Relaxed surfaces of V3B2 (P4/mbm)

Miller indices refer to the conventional cell with roughly a = 5.7 Å, c = 3.0 Å. A slab's termination, or an adsorbate's site, needn't be the most stable one. Unless it was free, the lattice is the bulk crystal's, which may come from another functional.

A (310) slab (24 B and 36 V atoms), relaxed in r2SCAN:
60
Lattice="3.0066 0 0 0 18.0289 0 0 0 24.5782" pbc="T T F"
V 1.503 10.61 7.532
B 0 16.075 7.47
V 1.503 7.553 7.638
V 0 12.588 7.745
V 0 3.63 7.8
B 0 6.006 7.802
B 0 1.235 7.976
V 1.503 17.657 8.013
V 1.503 14.7 8.187
B 0 9.143 8.293
V 1.503 5.132 9.132
B 0 10.755 9.092
V 1.503 2.206 9.229
B 0 0.462 9.507
V 0 7.267 9.593
V 0 16.216 9.621
B 0 13.908 9.674
V 1.503 12.248 9.859
B 0 3.705 10.036
V 1.503 9.325 10.014
B 0 5.312 10.855
V 1.503 17.769 11.009
V 1.503 14.793 11.136
B 0 13.122 11.304
V 0 1.81 11.367
V 0 10.835 11.41
B 0 8.529 11.508
V 1.503 6.828 11.627
V 1.503 3.849 11.735
B 0 16.322 11.897
B 0 17.933 12.681
V 1.503 12.377 12.843
V 1.503 9.398 12.951
B 0 7.697 13.07
V 0 5.391 13.168
V 0 14.416 13.212
B 0 3.104 13.274
V 1.503 1.433 13.442
V 1.503 16.486 13.57
B 0 10.914 13.724
B 0 12.521 14.542
V 1.503 6.901 14.564
V 1.503 3.978 14.719
B 0 2.318 14.905
V 0 0.01 14.957
V 0 8.959 14.986
B 0 15.764 15.072
V 1.503 14.02 15.349
V 1.503 11.094 15.446
B 0 5.471 15.486
B 0 7.083 16.285
V 1.503 1.526 16.391
B 0 14.991 16.602
V 1.503 16.598 16.566
V 0 3.638 16.833
B 0 10.22 16.776
V 0 12.596 16.778
V 1.503 8.673 16.94
V 1.503 5.616 17.046
B 0 0.151 17.108

A (210) slab (20 B and 30 V atoms), relaxed in r2SCAN with the first 17 atoms held:
50
Lattice="3.0066 0 0 0 12.7484 0 0 0 27.0258" pbc="T T F"
V 1.503 5.188 11.559
B 0 3.542 11.952
B 0 6.801 12.097
V 0 1.275 12.379
B 0 8.497 12.662
B 0 11.756 12.807
V 1.503 10.11 13.2
V 1.503 3.004 13.565
V 0 5.099 13.654
V 1.503 7.194 13.743
V 1.503 0.089 14.109
B 0 11.191 14.502
B 0 1.702 14.646
V 0 8.924 14.929
B 0 3.397 15.212
B 0 6.657 15.356
V 1.503 5.01 15.749
V 0 11.542 7.377
B 0 5.957 7.752
B 0 9.204 7.834
V 1.503 7.603 8.077
V 1.503 0.432 8.539
V 0 2.552 8.467
V 1.503 4.681 8.655
V 1.503 10.324 8.959
B 0 8.621 9.448
B 0 11.914 9.561
V 0 6.383 9.861
B 0 0.882 10.109
B 0 4.098 10.229
V 1.503 2.476 10.627
V 1.503 8.113 11.024
V 0 10.208 11.11
V 1.503 12.302 11.2
V 1.503 10.639 16.112
V 0 12.728 16.234
V 1.503 2.088 16.284
V 1.503 7.732 16.667
B 0 6.108 17.073
B 0 9.326 17.211
V 0 3.827 17.435
B 0 1.595 17.834
B 0 11.017 17.789
V 1.503 12.694 18.344
V 1.503 5.539 18.655
V 1.503 9.666 18.745
V 0 7.684 18.796
V 1.503 2.637 19.217
B 0 1.077 19.446
B 0 4.272 19.539

A (311) slab (28 B and 42 V atoms), relaxed in r2SCAN:
70
Lattice="6.4455 0 0 2.2379 9.8061 0 0 0 24.9401" pbc="T T F"
V 0.144 0.399 7.416
V 2.742 1.943 7.541
B 0.688 2.476 7.507
B 2.845 8.083 7.786
V 4.73 9.285 7.809
V 3.485 4.36 7.864
B 4.479 0.592 7.952
B 6.675 6.048 8.334
V 4.601 6.772 8.371
V 7.071 8.225 8.441
V 5.215 2.539 8.77
B 5.582 4.802 8.774
V 1.292 4.08 8.958
V 2.219 6.479 9.246
B 5.587 0.363 9.322
V 1.129 1.549 9.426
B 3.079 2.804 9.476
B 5.306 8.197 9.825
V 3.143 8.872 9.857
V 3.439 0.6 9.964
V 3.84 4.738 10.304
V 6.344 6.276 10.52
B 4.175 6.967 10.495
B 4.216 2.551 10.818
V 6.166 3.755 10.876
V 7.278 8.632 10.937
B 1.678 4.977 10.989
B 1.676 0.53 11.381
V 5.957 1.219 11.373
V 2.055 2.781 11.472
V 2.426 6.892 11.931
V 4.945 8.438 12.052
B 2.789 9.119 12.07
B 2.798 4.713 12.356
V 3.64 1.013 12.47
V 4.759 5.916 12.47
B 6.72 7.119 12.584
B 6.73 2.713 12.87
V 4.574 3.394 12.888
V 7.093 4.94 13.009
V 7.463 9.051 13.468
V 1.324 0.807 13.567
B 5.605 1.496 13.56
V 2.241 3.2 14.003
B 7.841 6.854 13.951
V 3.353 8.077 14.064
B 5.303 9.281 14.122
B 5.344 4.865 14.445
V 3.175 5.555 14.42
V 5.679 7.094 14.636
V 3.842 1.426 14.976
V 6.376 2.96 15.083
B 4.213 3.635 15.115
V 6.152 0.476 15.514
B 6.44 9.028 15.465
B 1.694 1.663 15.618
V 7.3 5.353 15.694
V 1.781 7.752 15.982
B 3.937 7.03 16.166
V 4.303 9.293 16.17
V 2.448 3.606 16.499
V 4.918 5.06 16.569
B 2.844 5.783 16.606
B 2.802 1.434 16.988
V 4.789 2.547 17.131
V 6.033 7.472 17.076
B 6.674 3.749 17.154
V 4.539 0.083 17.399
B 2.385 9.356 17.433
V 0.692 1.626 17.524

A (320) slab (28 B and 42 V atoms), relaxed in r2SCAN with the first 30 atoms held:
70
Lattice="3.0066 0 0 0 20.5561 0 0 0 26.5048" pbc="T T F"
V 1.503 0.509 11.062
B 0 7.821 11.058
B 0 12.825 11.148
V 0 18.975 11.233
B 0 4.568 11.319
B 0 9.573 11.408
V 1.503 16.885 11.405
V 1.503 11.24 11.742
V 0 2.372 12.024
V 1.503 14.06 12.306
V 1.503 8.415 12.643
B 0 15.727 12.639
B 0 0.175 12.729
V 0 6.325 12.814
B 0 12.475 12.9
V 1.503 4.235 12.986
B 0 17.479 12.99
V 1.503 19.146 13.323
V 0 10.278 13.605
V 1.503 1.41 13.887
B 0 3.077 14.22
V 1.503 16.321 14.224
B 0 8.081 14.31
V 0 14.231 14.396
B 0 20.381 14.481
B 0 4.829 14.571
V 1.503 12.141 14.567
V 1.503 6.496 14.904
V 0 18.184 15.186
V 1.503 9.316 15.468
V 0 19.864 7.361
V 0 3.254 8.024
V 1.503 5.228 8.051
B 0 17.582 8.104
V 1.503 1.059 8.319
B 0 14.333 8.436
V 1.503 16.017 8.55
V 0 7.084 8.814
V 1.503 18.83 9.084
V 1.503 13.188 9.497
B 0 20.483 9.483
B 0 4.926 9.584
V 0 11.02 9.594
B 0 1.699 9.815
B 0 17.2 9.777
V 1.503 8.962 9.899
V 1.503 3.345 10.165
V 0 15.032 10.466
V 1.503 6.16 10.733
V 1.503 3.68 15.795
B 0 10.968 15.816
B 0 16.02 15.814
V 0 1.605 15.973
B 0 7.759 16.08
B 0 12.719 16.17
V 1.503 20.047 16.225
V 1.503 14.44 16.519
V 0 5.546 16.722
V 1.503 17.208 17.054
V 1.503 11.499 17.293
B 0 18.927 17.287
B 0 3.366 17.394
B 0 15.682 17.473
B 0 0.126 17.633
V 0 9.536 17.594
V 1.503 7.388 17.722
V 1.503 1.794 18.085
V 1.503 4.58 18.649
B 0 6.234 18.761
B 0 3.059 19.06

A (210) slab (40 B and 60 V atoms), relaxed in r2SCAN:
100
Lattice="3.0066 0 0 0 25.4967 0 0 0 27.3084" pbc="T T F"
V 0 24.285 7.397
B 0 5.908 7.77
B 0 9.099 7.848
B 0 18.723 7.767
B 0 21.962 7.862
V 1.503 7.539 8.083
V 1.503 20.365 8.103
V 0 2.528 8.476
V 1.503 13.294 8.529
V 0 15.283 8.49
V 1.503 0.418 8.563
V 1.503 17.451 8.648
V 1.503 4.639 8.665
V 1.503 10.242 8.939
V 1.503 23.071 8.989
B 0 8.588 9.462
B 0 11.932 9.481
B 0 21.377 9.476
B 0 24.654 9.588
V 0 6.355 9.877
V 0 19.143 9.878
B 0 0.868 10.129
B 0 13.627 10.062
B 0 4.076 10.237
B 0 16.856 10.221
V 1.503 2.459 10.638
V 1.503 15.224 10.614
V 1.503 8.104 11.016
V 0 10.219 11.042
V 1.503 20.866 11.053
V 0 22.957 11.145
V 1.503 12.314 11.158
V 1.503 25.042 11.23
V 1.503 5.171 11.568
V 1.503 17.93 11.56
B 0 3.521 11.949
B 0 16.29 11.933
B 0 6.803 12.109
B 0 19.557 12.125
V 0 14.028 12.342
V 0 1.266 12.396
B 0 8.514 12.649
B 0 21.252 12.699
B 0 11.763 12.764
B 0 24.503 12.848
V 1.503 10.128 13.162
V 1.503 22.86 13.237
V 1.503 15.754 13.544
V 1.503 2.993 13.57
V 0 5.099 13.654
V 1.503 7.205 13.739
V 0 17.848 13.654
V 1.503 19.942 13.764
V 1.503 0.071 14.146
V 1.503 12.836 14.071
B 0 11.193 14.46
B 0 23.932 14.545
B 0 14.444 14.61
B 0 1.685 14.659
V 0 8.932 14.913
V 0 21.668 14.966
B 0 3.396 15.2
B 0 16.138 15.184
B 0 6.677 15.36
B 0 19.405 15.375
V 1.503 5.028 15.74
V 1.503 17.765 15.748
V 1.503 10.653 16.078
V 0 12.738 16.164
V 1.503 23.382 16.151
V 1.503 2.095 16.293
V 1.503 14.83 16.256
V 0 25.476 16.266
V 1.503 7.74 16.671
V 1.503 20.472 16.694
B 0 6.122 17.071
B 0 18.84 17.087
B 0 9.33 17.179
B 0 22.068 17.246
V 0 3.843 17.431
V 0 16.553 17.43
B 0 11.042 17.72
B 0 1.61 17.847
B 0 14.318 17.832
B 0 23.764 17.828
V 1.503 12.624 18.319
V 1.503 25.453 18.369
V 1.503 5.56 18.643
V 1.503 9.78 18.746
V 1.503 18.244 18.66
V 0 7.671 18.832
V 0 20.413 18.818
V 1.503 22.401 18.779
V 1.503 2.659 19.225
V 1.503 15.33 19.205
B 0 13.733 19.446
B 0 1.1 19.46
B 0 4.29 19.538
B 0 16.972 19.541
V 0 11.41 19.912

A (101) slab (16 B and 24 V atoms), relaxed in r2SCAN with the first 16 atoms held:
40
Lattice="5.7012 0 0 0 6.4455 0 0 0 25.0184" pbc="T T F"
B 0.632 4.768 10.529
V 3.867 1.205 10.708
V 1.017 0.481 11.09
B 3.482 3.364 11.269
V 0 2.805 11.564
B 2.219 2.246 11.859
V 4.685 5.129 12.038
V 1.834 4.405 12.419
B 5.069 0.842 12.599
V 2.851 0.284 12.894
B 0.632 6.17 13.188
V 3.867 2.607 13.368
V 1.017 1.884 13.749
B 3.482 4.766 13.929
V 0 4.208 14.223
B 2.219 3.649 14.518
B 5.082 4.569 7.433
V 2.96 3.683 7.632
B 0.647 3.539 7.876
V 3.895 6.18 8.143
V 0.98 5.508 8.508
V 0.002 1.475 8.736
B 3.502 1.883 8.665
B 2.211 0.821 9.134
V 4.677 3.679 9.417
V 1.833 3.001 9.724
B 5.082 5.907 9.934
V 2.863 5.321 10.214
V 4.68 0.072 14.695
V 1.825 5.821 15.025
B 5.075 2.275 15.259
V 2.849 1.662 15.578
B 0.616 1.126 15.833
V 3.833 4.019 16.013
V 1.074 3.303 16.368
B 3.479 6.139 16.689
V 0.028 5.647 16.95
B 2.181 5.082 17.088
V 4.661 1.501 17.204
V 1.753 0.693 17.585

A (100) slab (12 B and 18 V atoms), relaxed in r2SCAN:
30
Lattice="3.0066 0 0 0 5.7012 0 0 0 30.8462" pbc="T T F"
V 1.503 3.758 7.424
B 0 2.308 7.794
V 0 0.009 8.189
B 0 3.55 8.992
V 1.503 1.814 9.323
V 1.503 4.701 10.134
B 0 0.616 10.499
V 0 2.845 11.154
B 0 5.066 11.777
V 1.503 1.011 12.161
V 1.503 3.862 12.985
B 0 2.213 13.368
V 0 5.697 13.997
B 0 3.478 14.629
V 1.503 1.829 15.013
V 1.503 4.68 15.834
B 0 0.627 16.217
V 0 2.847 16.85
B 0 5.064 17.479
V 1.503 1.011 17.861
V 1.503 3.862 18.685
B 0 2.215 19.069
V 0 5.695 19.692
B 0 3.467 20.348
V 1.503 1.851 20.712
V 1.503 4.665 21.523
B 0 0.699 21.854
V 0 2.859 22.657
B 0 5.158 23.052
V 1.503 0.908 23.422
